Relaxed structures from a DFT study of Ge on C's site next to O on C's site in C (Fd-3m)

They can include metastable forms and reference structures, such as a clean host or a free molecule. Learned potentials proposed many of the starting structures, and made any amorphous part.

A periodic cell (C254GeO, charge +1, net moment 1 μB), relaxed in r2SCAN:
256
Lattice="-7.1195 7.1195 7.1195 7.1195 -7.1195 7.1195 7.1195 7.1195 -7.1195" pbc="T T T"
C 7.847 6.108 -4.341
C 10.677 3.559 -3.56
C 5.324 5.331 -3.554
C 8.878 5.308 -3.533
C 7.073 7.106 -3.518
C 9.788 2.669 -2.667
C 4.441 4.448 -2.666
C 4.449 8.008 -2.672
C 8.003 4.426 -2.647
C 6.196 6.23 -2.64
C 3.554 1.79 -1.778
C 7.119 1.778 -1.777
C 10.679 1.779 -1.779
C 8.897 3.549 -1.769
C 5.338 3.561 -1.778
C 3.557 5.347 -1.779
C 7.112 5.337 -1.769
C 5.325 7.12 -1.766
C 3.561 8.896 -1.786
C 2.659 0.888 -0.883
C 6.233 0.89 -0.891
C 9.789 0.891 -0.888
C 4.452 2.677 -0.887
C 8.01 2.665 -0.884
C 9.788 4.448 -0.888
C 2.672 4.467 -0.892
C 6.227 4.45 -0.884
C 4.443 6.236 -0.882
C 8.007 6.229 -0.885
C 2.67 8.009 -0.892
C 6.227 8.01 -0.885
C 4.453 9.782 -0.893
C 2.67 11.528 -0.926
C 1.79 12.397 -0.058
C 7.121 0.002 0.002
C 5.344 1.784 -0.001
C 8.899 1.778 0.003
C 12.464 1.771 0.006
C 1.832 1.916 -0.034
C -0.001 3.586 0
C 3.58 3.592 -0.001
C 7.121 3.56 0.002
C 5.343 5.349 0.003
C 1.781 5.353 0
C 0.001 7.123 0.003
C 3.557 7.123 0.003
C 1.78 8.895 -0.002
C 3.564 10.663 -0.009
C 9.786 -0.889 0.892
C 4.461 0.894 0.89
C 8.01 0.889 0.89
C 11.568 0.888 0.889
O 0.893 1.25 0.894
C 2.705 2.729 0.898
C 6.235 2.674 0.891
C 9.79 2.67 0.889
C 0.891 4.472 0.892
C 4.462 4.469 0.893
C 8.011 4.451 0.89
C 2.669 6.239 0.892
C 6.232 6.235 0.892
C 0.889 8.009 0.891
C 4.45 8.011 0.891
C 2.671 9.782 0.887
C 0.885 11.545 0.887
C 7.12 -1.78 1.781
Ge 1.768 -0.01 1.769
C 5.345 0.002 1.779
C 8.899 0 1.779
C 12.458 -0.005 1.767
C 3.607 1.832 1.796
C 7.122 1.779 1.777
C 10.679 1.779 1.778
C -0.036 1.916 1.834
C 1.788 3.598 1.789
C 5.358 3.579 1.781
C 8.9 3.559 1.778
C 7.124 5.344 1.78
C -0.002 5.353 1.782
C 3.564 5.353 1.782
C 1.779 7.124 1.781
C 5.341 7.123 1.781
C -0.004 8.895 1.782
C 3.56 8.898 1.781
C 1.776 10.667 1.778
C -0.06 12.397 1.792
C 6.23 -2.671 2.67
C 9.785 -2.669 2.671
C 4.453 -0.884 2.665
C 8.009 -0.888 2.668
C 11.566 -0.893 2.67
C -0.884 0.888 2.66
C 6.234 0.892 2.67
C 9.789 0.888 2.666
C 0.896 2.729 2.706
C 4.482 2.705 2.673
C 8.011 2.665 2.663
C -0.893 4.467 2.674
C 2.677 4.472 2.678
C 6.239 4.457 2.666
C 0.89 6.239 2.671
C 4.45 6.236 2.669
C -0.894 8.009 2.672
C 2.668 8.011 2.67
C 0.886 9.782 2.673
C -0.928 11.528 2.672
C 2.662 11.561 2.664
C 2.784 1.033 2.786
C 7.123 3.552 3.549
C 7.119 -3.56 3.562
C 10.673 -3.561 3.56
C 5.339 -1.779 3.559
C 8.898 -1.775 3.557
C 3.592 0.022 3.593
C 7.12 0.001 3.559
C 10.679 0 3.556
C -1.779 1.79 3.556
C 1.794 1.832 3.608
C 5.352 1.786 3.564
C 8.901 1.774 3.552
C -0.002 3.592 3.582
C 3.566 3.578 3.568
C 10.678 3.558 3.555
C -1.781 5.347 3.559
C 5.34 5.342 3.555
C 8.897 5.336 3.555
C 1.78 5.353 3.565
C 0.002 7.123 3.559
C 3.555 7.123 3.557
C 7.117 7.118 3.558
C -1.788 8.896 3.563
C 1.779 8.898 3.562
C 5.339 8.898 3.561
C -0.01 10.663 3.566
C 9.784 -4.445 4.448
C 4.447 -2.668 4.449
C 8.008 -2.659 4.444
C 6.23 -0.886 4.45
C 9.788 -0.887 4.447
C 8.01 0.888 4.447
C 6.234 2.668 4.449
C 9.789 2.658 4.437
C -2.668 4.448 4.442
C 8.009 4.429 4.43
C -0.884 6.236 4.444
C 6.225 6.223 4.439
C 4.441 8.009 4.443
C 6.229 -4.451 4.455
C 2.664 -0.884 4.455
C 0.889 0.894 4.463
C 4.473 0.894 4.475
C -0.888 2.677 4.453
C 2.671 2.705 4.484
C 0.891 4.469 4.464
C 4.451 4.456 4.453
C 2.668 6.236 4.452
C -2.674 8.008 4.451
C 0.89 8.011 4.452
C -0.895 9.782 4.455
C 5.34 -3.559 5.341
C 8.901 -3.537 5.326
C 3.557 -1.779 5.34
C 7.119 -1.773 5.338
C 1.777 0.002 5.347
C 8.899 0.002 5.337
C -0.002 1.784 5.346
C 7.121 1.776 5.339
C 8.901 3.535 5.317
C -1.78 3.561 5.34
C 5.336 3.552 5.338
C -3.556 5.331 5.325
C 0.002 5.349 5.345
C 3.553 5.342 5.341
C 7.114 5.303 5.306
C -1.767 7.12 5.326
C 1.779 7.123 5.342
C 5.319 7.114 5.321
C 5.35 0.003 5.351
C 3.562 1.786 5.353
C 1.779 3.579 5.359
C 4.453 -4.451 6.231
C 8.012 -4.41 6.212
C 6.226 -2.659 6.227
C 4.448 -0.886 6.231
C 8.009 -0.884 6.228
C 2.668 0.892 6.235
C 6.234 0.889 6.235
C 0.889 2.674 6.236
C 4.447 2.668 6.236
C 8.01 2.659 6.224
C 6.221 4.43 6.223
C -0.885 4.45 6.229
C 2.665 4.457 6.24
C -2.642 6.23 6.197
C 0.89 6.235 6.234
C 4.437 6.223 6.227
C 7.998 6.182 6.197
C 6.221 7.981 6.222
C 6.964 6.915 6.966
C 3.56 -3.56 7.121
C 1.78 -1.78 7.121
C 5.336 -1.773 7.12
C 0 0.002 7.123
C 3.557 0.001 7.122
C -1.778 1.778 7.121
C 1.776 1.779 7.124
C 5.337 1.776 7.123
C 7.114 3.545 7.115
C 0.001 3.56 7.123
C 3.547 3.552 7.124
C -1.77 5.337 7.114
C 1.778 5.344 7.126
C 5.305 5.303 7.115
C -3.519 7.106 7.075
C 3.556 7.118 7.119
C -4.342 6.108 7.848
C 6.21 -4.41 8.013
C 4.442 -2.659 8.009
C 2.667 -0.888 8.011
C 6.227 -0.884 8.011
C 0.889 0.889 8.012
C 4.445 0.888 8.012
C -0.885 2.665 8.011
C 2.662 2.665 8.012
C 6.222 2.659 8.011
C -2.649 4.426 8.005
C 4.428 4.429 8.011
C 0.889 4.451 8.012
C -0.887 6.229 8.008
C 6.196 6.182 8
C 5.324 -3.537 8.902
C 3.555 -1.775 8.899
C 1.777 0 8.901
C 5.336 0.002 8.901
C 0.001 1.778 8.901
C 3.55 1.774 8.902
C -1.77 3.549 8.898
C 5.316 3.535 8.903
C 1.776 3.559 8.902
C -3.535 5.308 8.879
C 3.554 5.336 8.899
C 4.446 -4.445 9.786
C 2.669 -2.669 9.786
C 0.891 -0.889 9.788
C 4.446 -0.887 9.79
C -0.89 0.891 9.79
C 2.664 0.888 9.791
C -2.669 2.669 9.79
C 0.887 2.67 9.791
C 4.436 2.658 9.791
C 3.554 0 10.68
C 1.776 1.779 10.681
C 2.668 -0.893 11.568
C 0.887 0.888 11.57
C 1.766 -0.005 12.46
C 0.005 1.771 12.466

A periodic cell (C254GeO), relaxed in r2SCAN:
256
Lattice="-7.1195 7.1195 7.1195 7.1195 -7.1195 7.1195 7.1195 7.1195 -7.1195" pbc="T T T"
C 7.852 6.094 -4.343
C 5.324 5.327 -3.555
C 8.873 5.309 -3.543
C 7.079 7.102 -3.529
C 9.792 2.667 -2.664
C 4.441 4.449 -2.667
C 8.004 4.423 -2.65
C 4.454 8.009 -2.678
C 6.198 6.23 -2.647
C 3.546 1.792 -1.771
C 7.118 1.777 -1.773
C 10.688 1.779 -1.773
C 8.897 3.548 -1.769
C 5.338 3.561 -1.778
C 7.113 5.336 -1.773
C 3.559 5.354 -1.782
C 5.328 7.121 -1.77
C 3.564 8.895 -1.79
C 2.643 0.892 -0.87
C 6.23 0.891 -0.889
C 9.794 0.891 -0.885
C 4.451 2.682 -0.886
C 8.01 2.665 -0.883
C 9.788 4.449 -0.891
C 2.677 4.48 -0.895
C 6.229 4.452 -0.885
C 4.446 6.24 -0.885
C 8.007 6.23 -0.89
C 2.672 8.009 -0.895
C 4.456 9.779 -0.894
C 2.676 11.512 -0.93
C 1.804 12.37 -0.069
C 7.119 0.003 0.003
C 10.684 -0.002 0.002
C 5.339 1.784 0
C 8.901 1.778 0.003
C 1.831 1.986 -0.031
C 3.594 3.614 -0.001
C 7.12 3.56 0.002
C 1.782 5.363 -0.002
C 5.349 5.356 0.003
C 3.56 7.126 0.003
C 1.78 8.893 -0.004
C 3.568 10.655 -0.01
C 6.228 -0.89 0.889
C 9.789 -0.89 0.891
C 4.45 0.893 0.887
C 8.01 0.89 0.889
C 11.578 0.886 0.891
O 0.939 1.492 0.941
C 6.231 2.674 0.89
C 9.792 2.67 0.889
C 2.726 2.769 0.888
C 0.891 4.488 0.893
C 4.47 4.482 0.892
C 8.01 4.451 0.889
C 2.673 6.245 0.893
C 6.236 6.238 0.892
C 0.889 8.01 0.89
C 4.454 8.011 0.893
C 2.673 9.777 0.888
C 0.886 11.53 0.887
Ge 1.58 -0.015 1.581
C 7.117 -1.779 1.78
C 5.335 0.002 1.775
C 8.9 0.001 1.776
C 12.468 -0.015 1.761
C 3.581 1.824 1.783
C 7.119 1.778 1.775
C 10.683 1.779 1.777
C -0.032 1.986 1.833
C 1.794 3.624 1.795
C 5.352 3.578 1.78
C 8.9 3.559 1.776
C 7.123 5.344 1.781
C -0.003 5.363 1.783
C 3.569 5.363 1.785
C 1.782 7.128 1.784
C 5.345 7.125 1.784
C -0.005 8.893 1.782
C 3.564 8.897 1.784
C 1.777 10.66 1.778
C -0.071 12.37 1.806
C -0.872 0.892 2.645
C 6.227 -2.671 2.67
C 9.784 -2.669 2.669
C 4.438 -0.886 2.656
C 8.008 -0.885 2.664
C 11.57 -0.895 2.666
C 6.226 0.892 2.665
C 9.791 0.888 2.662
C 2.711 0.991 2.713
C 4.467 2.697 2.667
C 8.009 2.663 2.66
C 0.886 2.769 2.728
C -0.897 4.48 2.678
C 2.68 4.485 2.681
C 6.237 4.455 2.667
C 0.891 6.245 2.674
C 4.457 6.24 2.675
C -0.896 8.009 2.674
C 2.675 8.012 2.676
C 0.887 9.777 2.675
C -0.931 11.512 2.678
C 2.661 11.559 2.662
C -1.772 1.792 3.547
C 8.901 1.772 3.548
C 7.121 3.547 3.546
C 7.119 -3.558 3.564
C 10.672 -3.561 3.56
C 5.331 -1.777 3.554
C 8.897 -1.769 3.551
C 3.553 0.02 3.555
C 7.116 0.002 3.553
C 10.682 0.001 3.552
C 1.781 1.824 3.583
C 5.34 1.783 3.555
C -0.003 3.614 3.595
C 3.563 3.577 3.564
C 10.678 3.558 3.554
C 5.343 5.343 3.561
C 8.895 5.333 3.557
C -1.784 5.354 3.561
C 1.783 5.363 3.571
C 0.001 7.126 3.562
C 3.567 7.125 3.569
C 7.12 7.117 3.566
C -1.791 8.895 3.566
C 1.782 8.897 3.565
C -0.012 10.655 3.57
C 3.558 10.678 3.559
C 9.782 -4.44 4.448
C 4.445 -2.668 4.447
C 8.008 -2.648 4.437
C 2.654 -0.886 4.44
C 6.223 -0.883 4.443
C 9.79 -0.882 4.443
C 8.008 0.888 4.442
C 6.228 2.663 4.443
C 9.79 2.654 4.433
C -2.668 4.449 4.442
C 8.007 4.42 4.427
C -0.886 6.24 4.448
C 6.234 -4.453 4.465
C 0.885 0.893 4.451
C 4.449 0.892 4.451
C -0.887 2.682 4.453
C 2.665 2.697 4.469
C 0.89 4.482 4.472
C 4.451 4.454 4.453
C 2.673 6.24 4.458
C 6.234 6.219 4.451
C -2.68 8.009 4.456
C 0.891 8.011 4.455
C 4.461 8.007 4.463
C -0.896 9.779 4.458
C 5.341 -3.556 5.343
C 8.901 -3.518 5.317
C 3.552 -1.777 5.333
C 7.115 -1.764 5.332
C 1.774 0.002 5.337
C 5.336 0.005 5.337
C 8.899 0.005 5.333
C -0.002 1.784 5.341
C 3.554 1.783 5.341
C 7.117 1.773 5.334
C 5.334 3.548 5.336
C 8.902 3.526 5.313
C -1.78 3.561 5.34
C -3.557 5.327 5.326
C 3.559 5.343 5.344
C 7.12 5.291 5.308
C -1.772 7.121 5.33
C 1.783 7.125 5.347
C 7.138 -5.347 5.365
C 1.778 3.578 5.354
C 0.002 5.356 5.35
C 5.356 7.112 5.357
C 4.463 -4.453 6.236
C 8.018 -4.377 6.198
C 6.223 -2.647 6.224
C 4.441 -0.883 6.225
C 8.007 -0.877 6.225
C -0.89 0.891 6.231
C 2.663 0.892 6.228
C 6.225 0.889 6.227
C 0.888 2.674 6.233
C 4.442 2.663 6.229
C 8.008 2.654 6.221
C 6.22 4.422 6.221
C -0.887 4.452 6.23
C 2.666 4.455 6.238
C 7.994 6.144 6.198
C -2.648 6.23 6.199
C 0.89 6.238 6.238
C 4.45 6.219 6.236
C 6.281 -6.272 6.282
C 5.364 -5.347 7.139
C 3.563 -3.558 7.121
C 7.114 -3.511 7.115
C 1.778 -1.779 7.119
C 5.33 -1.764 7.117
C 0.002 0.003 7.121
C 3.552 0.002 7.117
C 7.117 0.006 7.118
C -1.775 1.777 7.12
C 1.773 1.778 7.121
C 5.332 1.773 7.118
C 3.544 3.547 7.123
C 7.112 3.537 7.114
C 0 3.56 7.122
C -1.774 5.336 7.115
C 1.779 5.344 7.125
C 5.306 5.291 7.122
C 7.104 6.904 7.105
C -3.531 7.102 7.081
C -4.345 6.094 7.854
C 6.196 -4.377 8.019
C 4.436 -2.648 8.009
C 2.663 -0.885 8.009
C 6.223 -0.877 8.009
C 0.888 0.89 8.011
C 4.44 0.888 8.009
C -0.884 2.665 8.012
C 2.658 2.663 8.01
C 6.219 2.654 8.01
C -2.652 4.423 8.006
C 4.425 4.42 8.009
C 0.888 4.451 8.012
C 6.197 6.144 7.996
C 5.316 -3.518 8.902
C 3.55 -1.769 8.898
C 1.774 0.001 8.901
C 5.332 0.005 8.901
C 0.002 1.778 8.903
C 3.546 1.772 8.902
C -1.771 3.548 8.899
C 5.311 3.526 8.904
C 1.775 3.559 8.901
C -3.545 5.309 8.875
C 3.555 5.333 8.897
C 4.447 -4.44 9.784
C 2.667 -2.669 9.786
C 0.89 -0.89 9.791
C 4.442 -0.882 9.792
C -0.886 0.891 9.796
C 2.661 0.888 9.793
C -2.666 2.667 9.794
C 0.887 2.67 9.794
C 4.432 2.654 9.791
C 3.55 0.001 10.684
C -1.774 1.779 10.69
C 1.775 1.779 10.685
C 2.665 -0.895 11.572
C 0.89 0.886 11.58
C 1.76 -0.015 12.47

A periodic cell (C254GeO, charge -1, net moment 1 μB), relaxed in r2SCAN:
256
Lattice="-7.1195 7.1195 7.1195 7.1195 -7.1195 7.1195 7.1195 7.1195 -7.1195" pbc="T T T"
C 7.117 5.342 -5.341
C 6.228 4.451 -4.451
C 4.454 6.234 -4.452
C 7.996 6.241 -4.448
C 5.34 5.341 -3.562
C 8.873 5.362 -3.558
C 3.569 7.128 -3.561
C 3.56 10.678 -3.557
C 2.678 2.67 -2.668
C 4.452 4.446 -2.675
C 7.994 4.453 -2.664
C 2.684 6.238 -2.676
C 6.227 6.232 -2.671
C 4.452 8.012 -2.671
C 2.669 9.79 -2.669
C 9.75 2.69 -2.628
C 3.562 1.776 -1.777
C 7.11 1.777 -1.775
C 10.641 1.777 -1.755
C 1.799 3.566 -1.774
C 5.338 3.554 -1.783
C 3.565 5.334 -1.789
C 7.113 5.339 -1.781
C 5.339 7.12 -1.782
C 3.558 8.897 -1.781
C 8.862 3.559 -1.748
C 2.67 0.885 -0.886
C 6.226 0.887 -0.887
C 9.766 0.896 -0.871
C 0.908 2.673 -0.875
C 4.45 2.665 -0.889
C 7.987 2.67 -0.871
C 2.677 4.445 -0.89
C 6.224 4.441 -0.895
C 4.446 6.214 -0.908
C 2.655 7.999 -0.911
C 4.451 9.782 -0.883
C 2.675 11.559 -0.874
C 7.118 0.001 0.003
C 10.676 0.004 0.002
C 1.788 1.78 0.007
C 5.337 1.776 0.003
C 8.884 1.781 0.014
C 0.002 3.564 0.011
C 3.562 3.555 0.002
C 7.107 3.556 0.008
C 1.775 5.328 -0.005
C 5.338 5.323 -0.017
C 3.547 7.088 -0.033
C 1.724 8.884 -0.049
C 3.564 10.645 0.024
C 1.783 12.453 0.007
C 4.423 7.964 0.845
C 2.588 9.733 0.819
C 6.239 -0.887 0.896
C 9.796 -0.884 0.89
C 0.891 0.889 0.888
C 4.449 0.885 0.893
C 8.006 0.895 0.897
C 11.569 0.894 0.889
C -0.891 2.67 0.892
C 2.673 2.665 0.894
C 6.223 2.669 0.895
C 9.786 2.672 0.894
C 0.885 4.443 0.894
C 4.448 4.443 0.887
C 8.007 4.447 0.892
C 2.652 6.205 0.879
C 6.227 6.203 0.86
C 0.855 7.991 0.876
C 0.889 11.564 0.894
C 3.355 8.725 1.642
C 5.345 7.083 1.731
C 3.575 -1.805 1.806
C 10.686 -1.776 1.778
C 7.168 -1.738 1.787
C 1.78 -0.005 1.781
C 5.342 -0.002 1.782
C 8.914 0.016 1.783
C 12.46 0.004 1.777
C -0.001 1.779 1.779
C 3.56 1.777 1.781
C 7.116 1.781 1.784
C 10.681 1.785 1.781
C 1.778 3.555 1.781
C 5.336 3.557 1.781
C 8.899 3.56 1.782
C -0.022 5.322 1.785
C 3.553 5.33 1.774
C 7.12 5.333 1.774
C -1.785 7.122 1.787
C 1.712 7.057 1.769
C -0.013 8.894 1.777
C 1.773 10.659 1.783
O 3.87 9.585 2.47
C 2.568 7.91 2.631
C 2.653 -2.652 2.706
C 9.802 -2.663 2.668
C 6.311 -2.621 2.664
C 4.458 -0.893 2.677
C 8.04 -0.862 2.668
C -0.893 0.894 2.669
C 2.67 0.888 2.669
C 6.229 0.892 2.67
C 9.798 0.9 2.669
C -2.671 2.67 2.672
C 0.888 2.666 2.67
C 4.448 2.668 2.668
C 8.008 2.672 2.671
C -0.902 4.439 2.672
C 2.664 4.442 2.668
C 6.228 4.449 2.667
C -2.672 6.227 2.676
C 0.851 6.195 2.667
C 4.444 6.221 2.662
C -0.899 8.007 2.673
C -2.668 9.79 2.671
C 0.878 9.781 2.668
C 7.196 -3.488 3.588
C 5.358 -1.767 3.562
C 8.93 -1.755 3.56
C -0.007 0.007 3.558
C 3.561 0.002 3.561
C 7.126 0.01 3.558
C -1.781 1.782 3.56
C 1.78 1.779 3.557
C 5.337 1.782 3.555
C 8.901 1.785 3.559
C -0.006 3.552 3.561
C 3.56 3.558 3.555
C 7.118 3.562 3.558
C -1.786 5.334 3.565
C 1.759 5.321 3.559
C 5.335 5.341 3.553
C -3.559 7.117 3.565
C -0.014 7.111 3.562
C 3.512 7.088 3.553
C -1.783 8.897 3.563
C 1.759 8.889 3.551
C -3.554 10.679 3.558
C -0.007 10.677 3.56
C 3.399 -3.373 3.775
C 0.888 0.893 4.448
C 4.451 0.893 4.446
C 8.007 0.895 4.444
C 2.675 2.67 4.442
C 6.222 2.672 4.441
C 0.883 4.439 4.448
C 4.447 4.451 4.445
C 8.009 4.453 4.449
C 2.644 6.207 4.444
C 6.22 6.242 4.435
C -0.895 9.786 4.45
C 4.451 -2.627 4.49
C 8.06 -2.631 4.457
C 2.665 -0.876 4.456
C 6.237 -0.88 4.453
C -0.892 2.667 4.451
C -2.672 4.446 4.456
C -4.45 6.227 4.455
C -0.897 6.224 4.454
C -2.671 8.005 4.455
C 0.878 8.006 4.451
C 4.343 7.966 4.492
C 6.342 -4.287 4.551
C 7.134 -5.311 5.349
C 7.13 -1.763 5.347
C 1.781 0.007 5.338
C 5.339 0.008 5.341
C 8.898 0 5.328
C 0.003 1.781 5.337
C 3.566 1.782 5.332
C 7.104 1.783 5.325
C -1.78 3.556 5.345
C 1.788 3.557 5.329
C 5.338 3.563 5.335
C 8.896 3.558 5.341
C -0.004 5.335 5.342
C 3.555 5.337 5.335
C 7.115 5.348 5.334
C -1.783 7.113 5.347
C 1.768 7.117 5.341
C 5.314 7.126 5.331
C 5.361 -3.501 5.389
C 3.561 -1.741 5.373
C -3.56 5.333 5.351
C 6.221 -6.215 6.217
C 4.45 -4.441 6.237
C 2.663 -2.662 6.244
C 0.891 -0.891 6.224
C 4.449 -0.867 6.25
C 8.008 -0.886 6.229
C -0.888 0.892 6.23
C 2.682 0.896 6.222
C 6.221 0.893 6.224
C 0.911 2.672 6.212
C 4.451 2.673 6.225
C 7.981 2.665 6.205
C -0.884 4.444 6.232
C 2.674 4.45 6.225
C 6.226 4.455 6.225
C -2.668 6.219 6.241
C 0.887 6.228 6.231
C 4.447 6.228 6.231
C 6.231 -2.634 6.264
C 5.338 -5.334 7.118
C 3.557 -3.555 7.126
C 1.778 -1.777 7.125
C 5.337 -1.761 7.14
C 0.008 -0.004 7.107
C 3.564 0.012 7.127
C 7.101 -0.004 7.115
C -1.78 1.784 7.125
C 1.805 1.78 7.099
C 5.337 1.783 7.118
C 0.034 3.556 7.095
C 3.565 3.562 7.116
C 7.113 3.561 7.114
C -1.777 5.324 7.136
C 1.789 5.344 7.117
C 5.337 5.341 7.118
C -3.559 7.109 7.126
C 4.447 -2.668 8.017
C 2.676 -0.89 8.013
C 6.217 -0.888 8.02
C 0.934 0.887 7.977
C 4.449 0.896 8.015
C -0.829 2.688 7.995
C 2.681 2.673 8.005
C 6.224 2.671 8.007
C 0.911 4.46 8.005
C 4.453 4.452 8.008
C -4.442 6.214 8.02
C 6.228 6.233 8.004
C -2.629 4.403 8.068
C 0.067 1.76 8.84
C 5.334 -3.564 8.903
C 3.56 -1.781 8.904
C 1.795 -0.004 8.894
C 3.564 1.783 8.901
C -1.573 3.616 8.896
C 1.796 3.566 8.896
C 5.339 3.561 8.899
C -0.794 0.809 9.646
C 2.672 -2.673 9.793
C 0.904 -0.901 9.787
C 2.677 0.889 9.791
C 0.917 2.676 9.789
Ge -1.851 2.034 10.464
C 1.785 -1.785 10.679
C 0.01 -0.005 10.652
C 1.79 1.783 10.678
C 0.887 0.901 11.559
C 1.776 0.002 12.458
C 0.888 -0.889 13.348
C -0.004 0.005 14.231
